Relaxed structures from a DFT study of Pt on Ru's site at the basal ⟨a⟩ edge dislocation in Ru (P63/mmc)

They can include metastable forms and reference structures, such as a clean host or a free molecule. Learned potentials proposed many of the starting structures, and made any amorphous part.

The defect in the dipole's cell (PtRu743), relaxed in PBEsol with the first 500 atoms held:
744
Lattice="41.8698 0 0 0.0729 25.5336 2.3305 0 0 9.3219" pbc="T T T"
Ru 9.901 5.577 0.554
Ru 15.733 1.311 0.733
Ru 7.262 1.406 0.698
Ru 10.095 1.443 0.69
Ru 12.938 1.419 0.696
Ru 16.022 5.474 0.738
Ru 13.245 5.621 0.669
Ru 26.88 0.746 0.822
Ru 29.653 0.678 0.839
Ru 24.102 0.865 0.804
Ru 21.319 1.009 0.784
Ru 18.534 1.159 0.763
Ru 26.981 4.971 0.786
Ru 24.264 5.072 0.781
Ru 21.541 5.201 0.775
Ru 18.815 5.339 0.767
Ru 8.628 3.496 1.405
Ru 11.547 3.532 1.365
Ru 31.076 15.544 1.428
Ru 28.512 15.559 1.446
Ru 20.036 3.173 1.536
Ru 17.249 3.324 1.504
Ru 14.428 3.473 1.461
Ru 25.691 7.139 1.548
Ru 28.376 7.061 1.546
Ru 28.44 11.312 1.517
Ru 25.809 11.398 1.529
Ru 23.187 11.537 1.545
Ru 25.926 15.669 1.498
Ru 23.345 15.846 1.531
Ru 28.304 2.821 1.577
Ru 25.554 2.906 1.566
Ru 22.799 3.031 1.552
Ru 23.013 7.254 1.551
Ru 20.35 7.39 1.56
Ru 17.712 7.539 1.58
Ru 15.136 7.723 1.636
Ru 20.576 11.691 1.563
Ru 17.971 11.848 1.583
Ru 15.368 11.998 1.605
Ru 7.533 12.089 1.621
Ru 10.146 12.115 1.636
Ru 12.755 12.094 1.623
Ru 20.738 16.004 1.55
Ru 18.112 16.15 1.561
Ru 4.835 16.262 1.568
Ru 7.493 16.35 1.574
Ru 15.468 16.273 1.569
Ru 10.153 16.38 1.577
Ru 12.812 16.356 1.575
Ru 12.62 7.874 1.74
Ru 10.159 7.818 1.769
Ru 11.422 5.6 2.842
Ru 8.68 5.588 2.918
Ru 28.592 17.646 2.932
Ru 31.086 17.719 2.886
Ru 33.555 17.657 2.933
Ru 8.665 1.425 3.028
Ru 11.523 1.447 3.008
Ru 14.332 1.374 3.049
Ru 28.467 13.443 3.032
Ru 26.085 17.808 3.018
Ru 36.075 17.835 3.034
Ru 25.491 0.802 3.143
Ru 22.711 0.936 3.125
Ru 19.927 1.083 3.104
Ru 17.135 1.235 3.081
Ru 28.34 4.937 3.118
Ru 25.622 5.018 3.114
Ru 22.904 5.135 3.109
Ru 20.179 5.269 3.102
Ru 17.424 5.408 3.087
Ru 14.637 5.551 3.055
Ru 28.409 9.181 3.082
Ru 25.753 9.265 3.088
Ru 23.11 9.389 3.096
Ru 20.483 9.535 3.108
Ru 17.877 9.694 3.126
Ru 25.853 13.541 3.052
Ru 23.251 13.691 3.074
Ru 20.646 13.848 3.094
Ru 18.035 14.002 3.112
Ru 15.413 14.139 3.127
Ru 7.516 14.218 3.138
Ru 12.781 14.225 3.141
Ru 10.149 14.255 3.145
Ru 23.505 17.998 3.076
Ru 38.666 18.003 3.083
Ru 20.871 18.149 3.099
Ru 41.309 18.143 3.099
Ru 2.106 18.274 3.105
Ru 18.208 18.285 3.106
Ru 4.784 18.389 3.108
Ru 15.529 18.399 3.109
Ru 7.47 18.469 3.11
Ru 10.157 18.503 3.111
Ru 12.845 18.476 3.11
Ru 23.964 22.217 3.147
Ru 21.185 22.365 3.122
Ru 1.918 22.499 3.104
Ru 18.419 22.509 3.104
Ru 4.67 22.621 3.091
Ru 15.664 22.633 3.09
Ru 7.418 22.709 3.08
Ru 10.166 22.745 3.076
Ru 12.916 22.717 3.08
Ru 28.269 0.706 3.165
Ru 15.295 9.866 3.158
Ru 7.577 9.971 3.202
Ru 10.145 9.992 3.228
Ru 12.716 9.982 3.209
Ru 26.804 22.048 3.212
Ru 35.439 22.073 3.187
Ru 29.651 22.044 3.258
Ru 32.563 22.01 3.283
Ru 10.095 3.496 3.707
Ru 12.965 3.523 3.729
Ru 15.847 3.402 3.819
Ru 7.219 3.535 3.766
Ru 29.798 15.538 3.765
Ru 32.359 15.541 3.765
Ru 27.219 15.601 3.803
Ru 24.638 15.758 3.849
Ru 6.004 24.78 3.836
Ru 14.339 24.794 3.835
Ru 8.776 24.852 3.818
Ru 11.563 24.857 3.816
Ru 26.929 2.857 3.902
Ru 24.178 2.965 3.89
Ru 21.42 3.101 3.875
Ru 18.645 3.248 3.851
Ru 27.032 7.095 3.877
Ru 24.351 7.192 3.88
Ru 21.679 7.32 3.885
Ru 19.028 7.463 3.896
Ru 16.419 7.627 3.931
Ru 27.124 11.348 3.852
Ru 24.496 11.463 3.868
Ru 21.881 11.614 3.884
Ru 19.273 11.769 3.903
Ru 16.671 11.926 3.925
Ru 14.065 12.057 3.946
Ru 22.046 15.927 3.871
Ru 19.427 16.079 3.886
Ru 3.511 16.205 3.895
Ru 16.792 16.215 3.895
Ru 6.163 16.311 3.901
Ru 14.141 16.321 3.902
Ru 8.823 16.374 3.906
Ru 11.482 16.376 3.906
Ru 25.163 20.055 3.914
Ru 37.018 20.067 3.911
Ru 22.414 20.2 3.89
Ru 39.795 20.197 3.889
Ru 0.649 20.329 3.881
Ru 19.677 20.339 3.882
Ru 3.369 20.455 3.876
Ru 16.955 20.466 3.876
Ru 6.086 20.557 3.871
Ru 8.803 20.618 3.868
Ru 11.521 20.618 3.868
Ru 14.239 20.567 3.871
Ru 25.485 24.225 3.919
Ru 22.684 24.381 3.895
Ru 19.899 24.53 3.872
Ru 17.116 24.674 3.852
Ru 13.884 7.835 4.021
Ru 8.841 12.116 3.961
Ru 11.449 12.112 3.962
Ru 34.244 19.921 3.964
Ru 28.156 19.956 4.011
Ru 28.278 24.123 3.964
Ru 31.118 24.094 3.968
Ru 8.9 7.882 4.086
Ru 11.399 7.853 4.086
Ru 30.942 19.965 4.109
Ru 10.269 5.571 5.209
Ru 29.826 17.681 5.232
Ru 32.326 17.655 5.23
Ru 13.051 5.58 5.301
Ru 27.34 17.704 5.299
Ru 34.816 17.721 5.333
Ru 21.319 1.009 5.445
Ru 18.533 1.158 5.423
Ru 15.732 1.314 5.398
Ru 7.263 1.408 5.362
Ru 10.099 1.441 5.35
Ru 12.938 1.415 5.354
Ru 26.981 4.971 5.446
Ru 24.264 5.072 5.442
Ru 21.542 5.2 5.436
Ru 18.805 5.34 5.428
Ru 16.055 5.485 5.403
Ru 27.08 9.217 5.416
Ru 24.429 9.324 5.422
Ru 21.794 9.461 5.431
Ru 19.177 9.613 5.447
Ru 29.773 13.424 5.356
Ru 27.157 13.481 5.372
Ru 24.552 13.614 5.393
Ru 21.949 13.77 5.415
Ru 19.341 13.926 5.434
Ru 24.804 17.913 5.388
Ru 37.364 17.922 5.394
Ru 22.193 18.076 5.422
Ru 39.986 18.074 5.423
Ru 0.77 18.21 5.434
Ru 19.542 18.219 5.433
Ru 3.444 18.335 5.437
Ru 16.87 18.346 5.438
Ru 6.126 18.435 5.439
Ru 14.188 18.442 5.44
Ru 8.813 18.493 5.441
Ru 11.502 18.498 5.441
Ru 0.54 22.431 5.442
Ru 19.799 22.439 5.442
Ru 3.295 22.563 5.428
Ru 17.041 22.574 5.428
Ru 6.044 22.671 5.416
Ru 8.793 22.734 5.408
Ru 11.54 22.739 5.406
Ru 14.29 22.681 5.415
Ru 26.879 0.745 5.482
Ru 29.655 0.68 5.501
Ru 24.102 0.865 5.465
Ru 16.585 9.782 5.469
Ru 14.003 9.938 5.516
Ru 16.725 14.076 5.45
Ru 6.198 14.183 5.463
Ru 8.833 14.246 5.474
Ru 14.098 14.19 5.466
Ru 11.465 14.251 5.474
Ru 25.371 22.137 5.498
Ru 36.843 22.145 5.501
Ru 22.573 22.291 5.466
Ru 8.864 9.995 5.552
Ru 11.425 9.997 5.553
Ru 28.251 22.013 5.587
Ru 31.119 22.04 5.611
Ru 33.997 21.997 5.553
Ru 8.654 3.524 6.037
Ru 11.563 3.492 6.06
Ru 14.411 3.491 6.104
Ru 31.078 15.544 6.089
Ru 28.507 15.555 6.109
Ru 10.173 24.868 6.145
Ru 28.303 2.821 6.237
Ru 25.555 2.905 6.227
Ru 22.8 3.03 6.213
Ru 20.034 3.174 6.195
Ru 17.253 3.323 6.17
Ru 25.691 7.139 6.209
Ru 28.375 7.061 6.207
Ru 23.013 7.254 6.212
Ru 20.35 7.39 6.219
Ru 17.717 7.541 6.242
Ru 28.44 11.312 6.177
Ru 25.809 11.4 6.19
Ru 23.187 11.538 6.206
Ru 20.576 11.691 6.224
Ru 17.971 11.849 6.244
Ru 25.928 15.674 6.16
Ru 23.345 15.846 6.192
Ru 20.739 16.005 6.21
Ru 18.112 16.15 6.222
Ru 4.835 16.262 6.229
Ru 7.493 16.349 6.235
Ru 15.468 16.273 6.23
Ru 10.152 16.38 6.238
Ru 12.812 16.356 6.235
Ru 23.795 20.131 6.23
Ru 38.414 20.13 6.224
Ru 21.04 20.27 6.215
Ru 41.158 20.264 6.215
Ru 2.01 20.394 6.209
Ru 18.316 20.404 6.209
Ru 4.727 20.509 6.204
Ru 15.597 20.52 6.204
Ru 7.445 20.594 6.2
Ru 10.162 20.626 6.198
Ru 12.879 20.6 6.2
Ru 24.083 24.305 6.236
Ru 21.291 24.456 6.213
Ru 18.507 24.604 6.193
Ru 4.617 24.726 6.174
Ru 15.727 24.736 6.174
Ru 7.388 24.823 6.159
Ru 12.949 24.831 6.153
Ru 15.139 7.734 6.302
Ru 15.369 11.998 6.266
Ru 7.533 12.088 6.28
Ru 10.145 12.115 6.297
Ru 12.755 12.094 6.286
Ru 26.579 19.988 6.261
Ru 35.618 19.996 6.271
Ru 29.694 24.09 6.309
Ru 32.552 24.109 6.29
Ru 26.886 24.164 6.268
Ru 10.139 7.82 6.431
Ru 12.633 7.89 6.387
Ru 32.526 19.946 6.404
Ru 29.79 19.934 6.478
Ru 8.727 5.606 7.514
Ru 31.066 17.72 7.548
Ru 11.46 5.591 7.553
Ru 33.562 17.645 7.607
Ru 28.604 17.662 7.579
Ru 17.135 1.237 7.741
Ru 8.673 1.441 7.674
Ru 11.529 1.432 7.689
Ru 14.325 1.382 7.705
Ru 14.614 5.551 7.693
Ru 28.409 9.181 7.743
Ru 25.753 9.266 7.749
Ru 28.466 13.443 7.695
Ru 25.854 13.541 7.713
Ru 23.251 13.691 7.735
Ru 26.087 17.817 7.684
Ru 36.074 17.832 7.694
Ru 23.509 18.001 7.739
Ru 38.669 18.001 7.742
Ru 7.418 22.709 7.742
Ru 10.167 22.744 7.737
Ru 12.915 22.716 7.74
Ru 28.265 0.705 7.822
Ru 25.493 0.8 7.807
Ru 22.712 0.935 7.785
Ru 19.926 1.083 7.765
Ru 28.34 4.937 7.779
Ru 25.622 5.018 7.775
Ru 22.904 5.135 7.77
Ru 20.178 5.269 7.763
Ru 17.427 5.41 7.752
Ru 23.109 9.389 7.757
Ru 20.483 9.535 7.768
Ru 17.878 9.694 7.788
Ru 15.296 9.871 7.82
Ru 20.646 13.849 7.755
Ru 18.035 14.002 7.772
Ru 15.413 14.14 7.789
Ru 7.516 14.219 7.8
Ru 12.781 14.225 7.801
Ru 10.149 14.255 7.806
Ru 20.871 18.149 7.758
Ru 41.309 18.143 7.761
Ru 2.105 18.275 7.767
Ru 18.207 18.285 7.767
Ru 4.785 18.389 7.769
Ru 15.53 18.399 7.77
Ru 7.469 18.47 7.771
Ru 10.158 18.503 7.772
Ru 12.845 18.476 7.771
Ru 23.968 22.215 7.813
Ru 21.182 22.366 7.782
Ru 1.919 22.499 7.765
Ru 18.419 22.508 7.765
Ru 4.671 22.622 7.751
Ru 15.664 22.633 7.752
Ru 7.572 9.978 7.861
Ru 10.147 9.992 7.889
Ru 12.711 9.979 7.872
Ru 32.588 22.04 7.914
Ru 26.789 22.065 7.855
Ru 35.429 22.061 7.863
Ru 29.669 22.006 7.952
Ru 7.233 3.523 8.403
Ru 10.09 3.501 8.373
Ru 12.978 3.547 8.415
Ru 29.799 15.545 8.422
Ru 32.359 15.534 8.429
Ru 21.419 3.101 8.536
Ru 18.647 3.249 8.515
Ru 15.836 3.402 8.469
Ru 27.032 7.094 8.539
Ru 24.351 7.193 8.541
Ru 21.679 7.32 8.545
Ru 27.124 11.346 8.514
Ru 24.496 11.464 8.529
Ru 21.881 11.613 8.545
Ru 27.218 15.601 8.463
Ru 24.641 15.761 8.508
Ru 22.045 15.927 8.533
Ru 19.428 16.078 8.547
Ru 39.789 20.197 8.549
Ru 0.649 20.33 8.542
Ru 19.678 20.338 8.543
Ru 3.37 20.455 8.537
Ru 16.956 20.466 8.537
Ru 6.086 20.557 8.532
Ru 8.803 20.615 8.529
Ru 11.521 20.622 8.529
Ru 14.238 20.566 8.532
Ru 19.899 24.531 8.533
Ru 17.116 24.675 8.513
Ru 6.003 24.781 8.498
Ru 8.778 24.85 8.479
Ru 14.338 24.793 8.495
Ru 11.565 24.858 8.479
Ru 26.929 2.857 8.563
Ru 24.178 2.964 8.551
Ru 19.03 7.463 8.559
Ru 16.42 7.631 8.595
Ru 19.273 11.769 8.564
Ru 16.671 11.928 8.587
Ru 8.841 12.112 8.62
Ru 11.449 12.118 8.625
Ru 14.064 12.053 8.607
Ru 3.511 16.204 8.556
Ru 16.792 16.216 8.557
Ru 6.163 16.312 8.562
Ru 14.141 16.32 8.564
Ru 8.823 16.373 8.567
Ru 11.483 16.377 8.567
Ru 27.972 19.916 8.646
Ru 34.109 19.956 8.64
Ru 25.195 20.064 8.578
Ru 37.046 20.061 8.569
Ru 22.405 20.2 8.551
Ru 28.279 24.119 8.621
Ru 31.122 24.092 8.628
Ru 25.484 24.228 8.584
Ru 22.684 24.38 8.554
Ru 13.888 7.837 8.66
Ru 8.905 7.877 8.739
Ru 11.405 7.865 8.753
Ru 31.312 19.96 8.766
Ru 29.821 17.669 9.887
Ru 32.321 17.66 9.899
Ru 29.773 13.418 10.015
Ru 27.158 13.485 10.033
Ru 27.336 17.702 9.981
Ru 34.813 17.72 9.978
Ru 24.803 17.91 10.046
Ru 27.08 9.218 10.076
Ru 24.429 9.323 10.083
Ru 21.794 9.461 10.093
Ru 19.177 9.613 10.107
Ru 16.581 9.779 10.133
Ru 24.551 13.611 10.053
Ru 21.949 13.771 10.076
Ru 19.341 13.926 10.095
Ru 16.725 14.075 10.112
Ru 6.198 14.181 10.124
Ru 8.833 14.248 10.134
Ru 11.465 14.249 10.136
Ru 14.098 14.192 10.126
Ru 37.364 17.924 10.055
Ru 22.192 18.076 10.081
Ru 39.985 18.074 10.086
Ru 0.77 18.21 10.094
Ru 19.542 18.219 10.095
Ru 3.444 18.335 10.098
Ru 16.87 18.346 10.099
Ru 6.126 18.434 10.101
Ru 14.188 18.444 10.101
Ru 8.813 18.495 10.102
Ru 11.502 18.497 10.102
Ru 22.571 22.291 10.124
Ru 0.54 22.431 10.102
Ru 19.8 22.439 10.104
Ru 3.295 22.563 10.089
Ru 17.041 22.575 10.089
Ru 6.044 22.671 10.077
Ru 8.793 22.735 10.068
Ru 11.541 22.739 10.069
Ru 14.289 22.68 10.076
Ru 14.004 9.938 10.177
Ru 8.863 10.001 10.21
Ru 11.424 9.991 10.218
Ru 28.238 21.991 10.223
Ru 33.982 22.011 10.238
Ru 25.381 22.137 10.17
Ru 36.852 22.145 10.153
Ru 31.124 22.035 10.268
Ru 4.617 24.724 10.837
Ru 15.725 24.739 10.833
Ru 7.392 24.823 10.816
Ru 12.953 24.833 10.817
Ru 10.167 24.869 10.807
Ru 26.602 19.988 10.945
Ru 35.639 19.993 10.914
Ru 23.791 20.129 10.887
Ru 38.411 20.131 10.888
Ru 21.041 20.27 10.877
Ru 41.159 20.264 10.876
Ru 2.01 20.394 10.87
Ru 18.316 20.404 10.87
Ru 4.728 20.509 10.865
Ru 15.597 20.52 10.865
Ru 7.445 20.593 10.861
Ru 10.162 20.626 10.859
Ru 12.88 20.6 10.861
Ru 26.892 24.157 10.934
Ru 24.082 24.303 10.898
Ru 21.292 24.456 10.874
Ru 18.506 24.604 10.854
Ru 29.687 24.105 10.951
Ru 32.544 24.093 10.967
Ru 29.75 19.946 11.086
Ru 32.478 19.928 11.131
Ru 4.472 1.297 0.74
Ru 4.174 5.471 0.748
Ru 7.104 5.578 0.681
Ru 32.44 0.684 0.839
Ru 35.214 0.75 0.819
Ru 37.989 0.866 0.802
Ru 40.768 1.005 0.783
Ru 1.678 1.148 0.762
Ru 29.698 4.915 0.788
Ru 32.415 4.919 0.787
Ru 35.133 4.975 0.783
Ru 37.848 5.072 0.781
Ru 40.572 5.197 0.776
Ru 1.431 5.334 0.766
Ru 0.192 3.168 1.536
Ru 2.965 3.31 1.513
Ru 5.789 3.47 1.456
Ru 31.063 7.032 1.545
Ru 33.75 7.064 1.545
Ru 36.442 7.144 1.547
Ru 39.115 7.256 1.547
Ru 31.072 11.28 1.511
Ru 33.705 11.315 1.516
Ru 36.338 11.406 1.53
Ru 38.963 11.541 1.545
Ru 33.65 15.555 1.456
Ru 36.231 15.685 1.504
Ru 38.817 15.85 1.534
Ru 41.43 15.999 1.55
Ru 31.051 2.791 1.58
Ru 33.799 2.824 1.575
Ru 36.547 2.908 1.565
Ru 39.3 3.032 1.553
Ru 41.776 7.388 1.554
Ru 2.554 7.53 1.574
Ru 5.15 7.698 1.621
Ru 41.579 11.688 1.56
Ru 2.317 11.837 1.579
Ru 4.921 11.984 1.602
Ru 2.19 16.139 1.56
Ru 7.663 7.888 1.708
Ru 5.6 5.536 3.047
Ru 31.077 13.42 3.021
Ru 33.688 13.446 3.037
Ru 36.6 0.804 3.143
Ru 39.378 0.937 3.123
Ru 0.288 1.076 3.104
Ru 3.073 1.223 3.083
Ru 5.876 1.365 3.05
Ru 31.056 4.91 3.119
Ru 33.772 4.94 3.115
Ru 36.488 5.02 3.109
Ru 39.208 5.134 3.107
Ru 0.065 5.266 3.098
Ru 2.808 5.401 3.092
Ru 31.068 9.156 3.079
Ru 33.726 9.184 3.08
Ru 36.384 9.273 3.084
Ru 39.032 9.394 3.093
Ru 41.665 9.534 3.102
Ru 2.408 9.681 3.121
Ru 36.302 13.549 3.053
Ru 38.905 13.694 3.075
Ru 41.514 13.845 3.094
Ru 2.26 13.991 3.11
Ru 4.883 14.128 3.126
Ru 38.25 22.217 3.148
Ru 41.029 22.361 3.12
Ru 31.045 0.667 3.172
Ru 33.829 0.709 3.159
Ru 4.993 9.848 3.151
Ru 4.376 3.386 3.817
Ru 29.757 11.286 3.843
Ru 32.388 11.289 3.843
Ru 34.942 15.608 3.811
Ru 29.678 2.797 3.911
Ru 32.424 2.8 3.909
Ru 35.172 2.861 3.901
Ru 37.919 2.964 3.887
Ru 40.683 3.096 3.872
Ru 1.576 3.24 3.856
Ru 29.718 7.038 3.876
Ru 32.405 7.041 3.875
Ru 35.09 7.098 3.878
Ru 37.764 7.196 3.863
Ru 40.462 7.321 3.867
Ru 1.239 7.457 3.895
Ru 3.86 7.608 3.92
Ru 35.022 11.35 3.853
Ru 37.65 11.473 3.865
Ru 40.274 11.616 3.881
Ru 1.015 11.761 3.9
Ru 3.619 11.914 3.921
Ru 6.225 12.043 3.941
Ru 37.519 15.773 3.851
Ru 40.121 15.928 3.874
Ru 0.873 16.071 3.886
Ru 36.746 24.234 3.919
Ru 39.541 24.379 3.893
Ru 0.451 24.522 3.873
Ru 3.229 24.662 3.854
Ru 6.409 7.809 3.983
Ru 33.953 24.124 3.956
Ru 40.769 1.004 5.443
Ru 1.678 1.148 5.425
Ru 4.472 1.295 5.398
Ru 29.698 4.918 5.449
Ru 32.415 4.917 5.449
Ru 35.129 4.972 5.444
Ru 37.837 5.048 5.434
Ru 40.583 5.177 5.428
Ru 1.428 5.331 5.427
Ru 4.201 5.465 5.407
Ru 6.977 5.611 5.356
Ru 29.737 9.161 5.41
Ru 32.397 9.16 5.411
Ru 35.055 9.225 5.414
Ru 37.703 9.354 5.413
Ru 40.358 9.49 5.423
Ru 1.105 9.607 5.443
Ru 32.38 13.419 5.356
Ru 34.997 13.491 5.375
Ru 37.604 13.62 5.394
Ru 40.21 13.772 5.415
Ru 0.952 13.918 5.433
Ru 3.57 14.062 5.449
Ru 32.441 0.682 5.499
Ru 35.213 0.751 5.481
Ru 37.988 0.865 5.462
Ru 3.705 9.76 5.465
Ru 6.281 9.925 5.504
Ru 39.644 22.29 5.46
Ru 5.78 3.459 6.131
Ru 33.645 15.562 6.114
Ru 31.051 2.79 6.241
Ru 33.799 2.824 6.237
Ru 36.544 2.907 6.224
Ru 39.3 3.027 6.211
Ru 0.194 3.166 6.196
Ru 2.969 3.312 6.17
Ru 31.059 7.032 6.206
Ru 33.757 7.065 6.206
Ru 36.417 7.141 6.204
Pt 39.114 7.255 6.209
Ru 41.8 7.388 6.215
Ru 2.551 7.528 6.231
Ru 31.071 11.28 6.172
Ru 33.705 11.317 6.178
Ru 36.335 11.407 6.189
Ru 38.963 11.547 6.205
Ru 41.581 11.69 6.22
Ru 2.318 11.837 6.24
Ru 36.231 15.685 6.165
Ru 38.817 15.848 6.194
Ru 41.43 16.001 6.211
Ru 2.19 16.139 6.222
Ru 38.146 24.305 6.235
Ru 40.931 24.45 6.213
Ru 1.841 24.593 6.194
Ru 5.153 7.694 6.282
Ru 4.921 11.984 6.263
Ru 35.341 24.165 6.268
Ru 7.67 7.878 6.381
Ru 3.073 1.222 7.744
Ru 5.873 1.363 7.714
Ru 5.581 5.539 7.726
Ru 31.067 9.155 7.739
Ru 33.727 9.185 7.742
Ru 36.384 9.271 7.748
Ru 31.075 13.42 7.682
Ru 33.688 13.445 7.696
Ru 36.301 13.547 7.714
Ru 38.906 13.697 7.737
Ru 31.05 0.666 7.833
Ru 33.825 0.71 7.823
Ru 36.6 0.807 7.802
Ru 39.378 0.934 7.784
Ru 0.288 1.078 7.765
Ru 31.056 4.91 7.779
Ru 33.772 4.939 7.777
Ru 36.488 5.02 7.774
Ru 39.21 5.111 7.78
Ru 0.064 5.264 7.764
Ru 2.81 5.4 7.751
Ru 39.032 9.421 7.765
Ru 41.665 9.533 7.767
Ru 2.407 9.683 7.782
Ru 4.993 9.845 7.811
Ru 41.515 13.843 7.756
Ru 2.259 13.991 7.771
Ru 4.883 14.127 7.786
Ru 38.254 22.219 7.804
Ru 41.028 22.359 7.781
Ru 40.679 3.096 8.539
Ru 1.577 3.24 8.515
Ru 4.367 3.386 8.487
Ru 29.719 7.039 8.537
Ru 32.406 7.04 8.536
Ru 35.09 7.099 8.535
Ru 1.241 7.457 8.55
Ru 29.756 11.287 8.503
Ru 32.387 11.287 8.504
Ru 35.023 11.352 8.513
Ru 37.651 11.472 8.531
Ru 40.272 11.616 8.545
Ru 34.94 15.609 8.471
Ru 37.522 15.77 8.514
Ru 40.12 15.928 8.534
Ru 0.873 16.07 8.547
Ru 0.45 24.521 8.533
Ru 3.23 24.662 8.515
Ru 29.678 2.797 8.57
Ru 32.424 2.799 8.571
Ru 35.173 2.861 8.561
Ru 37.922 2.964 8.552
Ru 37.768 7.195 8.556
Ru 40.458 7.321 8.56
Ru 3.86 7.607 8.582
Ru 1.014 11.761 8.56
Ru 3.619 11.912 8.582
Ru 6.224 12.047 8.604
Ru 33.955 24.126 8.621
Ru 36.746 24.231 8.578
Ru 39.542 24.381 8.554
Ru 6.412 7.81 8.658
Ru 32.38 13.423 10.019
Ru 34.998 13.486 10.034
Ru 29.738 9.159 10.072
Ru 32.398 9.162 10.071
Ru 35.058 9.221 10.075
Ru 37.71 9.332 10.083
Ru 40.35 9.465 10.091
Ru 1.103 9.605 10.103
Ru 3.702 9.762 10.124
Ru 37.604 13.621 10.056
Ru 40.21 13.771 10.077
Ru 0.952 13.918 10.094
Ru 3.57 14.062 10.11
Ru 39.642 22.288 10.124
Ru 6.284 9.922 10.166
Ru 35.345 24.168 10.926
Ru 38.146 24.306 10.896
Ru 40.931 24.449 10.874
Ru 1.84 24.593 10.855
